Relaxed structures: C2/c Nb2O5(100) on Pnma GeS(100)

3 cells of Nb2O5(100) on 5 of GeS(100), with [001] along [011]; the film is strained by +2.7% and −4.5% in the plane and +0.7% along its normal. The learned potential PET-MAD placed the film on the substrate, for up to three pairs of terminations. DFT then relaxed up to 6 Å on each side of the interface, with the rest of the substrate held and the rest of the film rigid, and the same atoms of each slab alone.

The interface (50 Ge, 36 Nb, 90 O and 50 S atoms), relaxed in r2SCAN+rVV10:
226
Lattice="3.6021 4.4093 0 -10.8062 8.8186 0 0 0 57.6" pbc="T T F"
Ge -0.901 2.646 6.715
Ge -8.105 7.055 6.715
Ge -4.503 7.055 6.715
Ge -0.901 7.055 6.715
Ge -8.105 11.464 6.715
S -2.699 4.247 7.025
S 0.903 4.247 7.025
S -9.903 8.656 7.025
S -6.301 8.656 7.025
S -2.699 8.656 7.025
S -0.897 2.056 9.056
S -4.499 6.465 9.056
S -0.897 6.465 9.056
S -8.101 10.875 9.056
S -4.499 10.875 9.056
Ge -2.698 4.867 9.358
Ge 0.904 4.867 9.358
Ge -9.902 9.276 9.358
Ge -6.3 9.276 9.358
Ge -2.698 9.276 9.358
Ge -4.503 3.83 12.079
Ge -0.9 3.83 12.079
Ge 2.702 3.83 12.079
Ge -8.105 8.239 12.079
Ge -4.503 8.239 12.079
S -2.702 2.235 12.375
S 0.901 2.235 12.375
S -6.304 6.644 12.375
S -2.702 6.644 12.375
S -6.304 11.054 12.375
S -4.503 4.44 14.444
S -0.9 4.44 14.444
S 2.702 4.44 14.444
S -8.105 8.849 14.444
S -4.503 8.849 14.444
Ge 0.9 1.626 14.74
Ge -6.304 6.035 14.74
Ge -2.702 6.035 14.74
Ge 0.9 6.035 14.74
Ge -6.304 10.444 14.74
Ge -0.9 2.784 17.339
Ge -8.105 7.193 17.339
Ge -4.503 7.193 17.339
Ge -0.901 7.193 17.339
Ge -8.105 11.602 17.339
S -2.702 4.379 17.634
S 0.901 4.379 17.634
S -9.906 8.788 17.634
S -6.304 8.788 17.634
S -2.702 8.788 17.634
S -0.9 2.174 19.704
S -4.503 6.584 19.704
S -0.9 6.584 19.704
S -8.105 10.993 19.704
S -4.503 10.993 19.704
Ge -2.702 4.988 19.999
Ge 0.9 4.988 19.999
Ge -9.906 9.398 19.999
Ge -6.304 9.398 19.999
Ge -2.702 9.398 19.999
Ge -4.503 3.83 22.598
Ge -0.9 3.83 22.598
Ge 2.702 3.83 22.598
Ge -8.105 8.239 22.598
Ge -4.503 8.239 22.598
S -2.702 2.235 22.893
S 0.901 2.235 22.893
S -6.304 6.644 22.893
S -2.702 6.644 22.893
S -6.304 11.054 22.893
S -4.503 4.44 24.963
S -0.9 4.44 24.963
S 2.702 4.44 24.963
S -8.105 8.849 24.963
S -4.503 8.849 24.963
Ge 0.9 1.626 25.259
Ge -6.304 6.035 25.259
Ge -2.702 6.035 25.259
Ge 0.9 6.035 25.259
Ge -6.304 10.444 25.259
Ge -0.869 7.229 27.94
Ge -8.078 11.609 27.859
Ge -0.824 2.799 28.018
Ge -8.171 7.15 27.989
Ge -4.49 7.181 28.035
S -9.891 8.743 28.109
S -2.655 4.421 28.165
S 0.951 4.427 28.247
S -6.33 8.732 28.222
S -2.698 8.807 28.283
S -8.074 11.008 30.196
S -0.84 6.634 30.282
S -0.868 2.265 30.394
S -4.479 6.582 30.415
S -4.561 10.875 30.448
Ge -2.624 4.985 30.507
Ge -6.404 9.321 30.548
Ge 0.963 5.041 30.595
Ge -2.69 9.347 30.643
Ge -9.87 9.472 30.751
O -9.544 10.239 32.672
O -6.41 6.782 33.034
O -3.044 3.706 33.201
O -0.755 5.575 33.232
O -7.906 12.296 33.238
O -4.395 8.84 33.289
O -6.341 10.39 33.622
O -1.311 2.015 33.908
O -2.873 6.792 33.872
Nb -4.73 7.139 33.919
Nb -8.231 10.182 33.866
Nb -4.488 10.781 33.869
Nb -1.322 4.053 34.048
Nb -1.081 7.637 34.017
O -8.305 8.273 34.074
O -5.079 4.98 34.218
Nb 2.161 4.637 34.352
O 0.537 3.742 34.568
O -5.134 7.589 35.704
O -4.073 10.424 35.67
O -8.675 10.617 35.697
O -1.721 4.625 35.815
O -0.47 7.293 35.769
O 3.295 4.446 35.885
O 0.926 5.129 36.996
O -0.469 2.594 37.084
O -4.108 5.498 37.065
O -2.692 8.031 37.064
O -7.695 8.465 37.057
O -6.274 10.974 37.086
Nb -7.966 10.444 37.449
Nb -0.665 0.847 37.542
Nb -4.29 3.757 37.486
Nb -0.734 4.554 37.463
Nb -7.906 6.717 37.46
Nb -4.361 7.484 37.473
O 2.319 3.276 38.329
O -2.577 3.579 38.334
O -1.271 6.192 38.336
O -6.182 6.522 38.31
O -4.879 9.137 38.311
O -9.739 9.492 38.34
O -1.457 1.263 39.392
O -0.183 3.893 39.394
O -5.059 4.202 39.392
O -3.786 6.832 39.394
O -8.661 7.142 39.392
O -7.388 9.772 39.394
Nb -1.996 2.911 40.242
Nb 1.548 3.684 40.236
Nb -5.598 5.851 40.242
Nb -2.054 6.624 40.236
Nb -9.2 8.79 40.242
Nb -5.656 9.563 40.236
O 1.29 1.949 40.637
O -2.312 4.888 40.637
O -0.058 6.731 40.63
O -5.914 7.828 40.637
O -3.66 9.671 40.63
O -7.262 12.61 40.63
O -1.179 2.841 41.965
O 1.31 4.478 41.962
O -4.781 5.781 41.965
O -2.292 7.417 41.962
O -8.383 8.72 41.965
O -5.894 10.357 41.962
O 0.189 0.6 43.297
O -3.413 3.54 43.297
O -1.156 5.376 43.29
O -7.015 6.479 43.297
O -4.758 8.315 43.29
O -8.361 11.255 43.29
Nb -1.416 3.643 43.69
Nb 2.132 4.413 43.686
Nb -5.018 6.582 43.69
Nb -1.47 7.352 43.686
Nb -8.62 9.522 43.69
Nb -5.072 10.292 43.686
O -2.02 1.649 44.532
O 0.312 3.429 44.532
O -5.622 4.589 44.532
O -3.29 6.368 44.532
O -9.224 7.528 44.532
O -6.892 9.307 44.532
O 2.695 3.742 45.6
O -2.18 4.051 45.598
O -0.907 6.681 45.6
O -5.782 6.991 45.598
O -4.509 9.621 45.6
O -9.384 9.93 45.598
Nb 0.874 2.758 46.443
Nb -2.728 5.697 46.443
Nb 0.818 6.474 46.441
Nb -6.33 8.637 46.443
Nb -2.784 9.413 46.441
Nb -6.386 12.353 46.441
O -0.792 2.216 46.858
O 0.616 4.736 46.861
O -4.394 5.155 46.858
O -2.985 7.676 46.861
O -7.996 8.095 46.858
O -6.588 10.615 46.861
O 1.702 2.606 48.17
O -3.099 2.85 48.168
O -1.901 5.546 48.17
O -6.701 5.789 48.168
O -5.503 8.485 48.17
O -10.303 8.729 48.168
O -0.705 2.903 49.84
O 1.272 4.964 49.84
O -4.308 5.842 49.84
O -2.33 7.904 49.84
O -7.91 8.782 49.84
O -5.932 10.843 49.84
Nb -2.54 2.569 49.943
Nb 1.311 3.101 49.944
Nb -6.142 5.508 49.943
Nb -2.291 6.041 49.944
Nb -9.744 8.448 49.943
Nb -5.893 8.98 49.944
O 0.895 1.276 50.805
O -2.707 4.215 50.805
O -0.644 6.206 50.807
O -6.309 7.155 50.805
O -4.246 9.145 50.807
O -7.848 12.085 50.807

The strained slab of C2/c Nb2O5(100) alone (36 Nb and 90 O atoms), relaxed in r2SCAN+rVV10:
126
Lattice="3.6021 4.4093 0 -10.8062 8.8186 0 0 0 30.72" pbc="T T F"
O 0.817 1.143 6.53
O -2.783 4.081 6.524
O -0.69 6.047 6.53
O -6.378 7.018 6.524
O -4.297 8.994 6.527
O -7.899 11.931 6.523
Nb -1.141 4.211 7.38
Nb 2.703 4.747 7.383
Nb -4.74 7.151 7.379
Nb -0.893 7.686 7.381
Nb -8.345 10.095 7.378
Nb -4.498 10.628 7.381
O -1.121 2.345 7.507
O 0.875 4.39 7.514
O -4.711 5.288 7.514
O -2.723 7.34 7.501
O -8.31 8.232 7.5
O -6.326 10.286 7.514
O 3.279 4.452 9.16
O -1.543 4.712 9.158
O -0.324 7.391 9.16
O -5.142 7.654 9.158
O -3.924 10.333 9.16
O -8.746 10.591 9.159
O -0.461 2.575 10.465
O 0.968 5.083 10.468
O -4.063 5.515 10.465
O -2.634 8.023 10.468
O -7.665 8.454 10.465
O -6.236 10.963 10.468
Nb -0.647 0.824 10.877
Nb -4.249 3.764 10.877
Nb -0.709 4.547 10.873
Nb -7.851 6.703 10.877
Nb -4.311 7.487 10.873
Nb -7.912 10.426 10.873
O 2.375 3.259 11.732
O -2.529 3.59 11.732
O -1.228 6.198 11.732
O -6.131 6.53 11.732
O -4.829 9.139 11.732
O -9.733 9.469 11.732
O -1.412 1.255 12.794
O -0.138 3.885 12.796
O -5.014 4.195 12.794
O -3.741 6.825 12.796
O -8.616 7.134 12.794
O -7.343 9.764 12.796
Nb -1.951 2.904 13.644
Nb 1.593 3.677 13.638
Nb -5.554 5.843 13.644
Nb -2.009 6.616 13.638
Nb -9.155 8.783 13.644
Nb -5.611 9.556 13.638
O 1.335 1.942 14.039
O -2.267 4.881 14.039
O -0.013 6.724 14.032
O -5.869 7.82 14.039
O -3.615 9.663 14.032
O -7.217 12.603 14.032
O -1.134 2.834 15.367
O 1.355 4.47 15.364
O -4.736 5.774 15.367
O -2.247 7.41 15.364
O -8.338 8.713 15.367
O -5.849 10.349 15.364
O 0.234 0.593 16.699
O -3.368 3.533 16.699
O -1.111 5.368 16.692
O -6.97 6.472 16.699
O -4.713 8.308 16.692
O -8.316 11.247 16.692
Nb -1.371 3.636 17.092
Nb 2.177 4.405 17.088
Nb -4.973 6.575 17.092
Nb -1.425 7.345 17.088
Nb -8.575 9.515 17.092
Nb -5.027 10.285 17.088
O -1.975 1.642 17.933
O 0.357 3.421 17.934
O -5.577 4.582 17.933
O -3.245 6.361 17.934
O -9.179 7.521 17.933
O -6.847 9.3 17.934
O 2.74 3.735 19.002
O -2.135 4.044 19
O -0.862 6.674 19.002
O -5.737 6.983 19
O -4.464 9.614 19.002
O -9.339 9.923 19
Nb 0.919 2.75 19.845
Nb -2.683 5.69 19.845
Nb 0.863 6.467 19.843
Nb -6.285 8.63 19.845
Nb -2.739 9.406 19.843
Nb -6.341 12.346 19.843
O -0.747 2.208 20.26
O 0.661 4.729 20.263
O -4.349 5.148 20.26
O -2.941 7.669 20.263
O -7.951 8.087 20.26
O -6.543 10.608 20.263
O 1.746 2.599 21.572
O -3.054 2.842 21.57
O -1.856 5.539 21.572
O -6.656 5.782 21.57
O -5.458 8.478 21.572
O -10.258 8.722 21.57
O -0.66 2.895 23.242
O 1.317 4.957 23.242
O -4.263 5.835 23.242
O -2.285 7.896 23.242
O -7.865 8.774 23.242
O -5.887 10.836 23.242
Nb -2.495 2.561 23.345
Nb 1.356 3.094 23.346
Nb -6.097 5.501 23.345
Nb -2.246 6.033 23.346
Nb -9.699 8.44 23.345
Nb -5.848 8.973 23.346
O 0.94 1.269 24.207
O -2.662 4.208 24.207
O -0.599 6.198 24.209
O -6.264 7.148 24.207
O -4.201 9.138 24.209
O -7.803 12.078 24.209
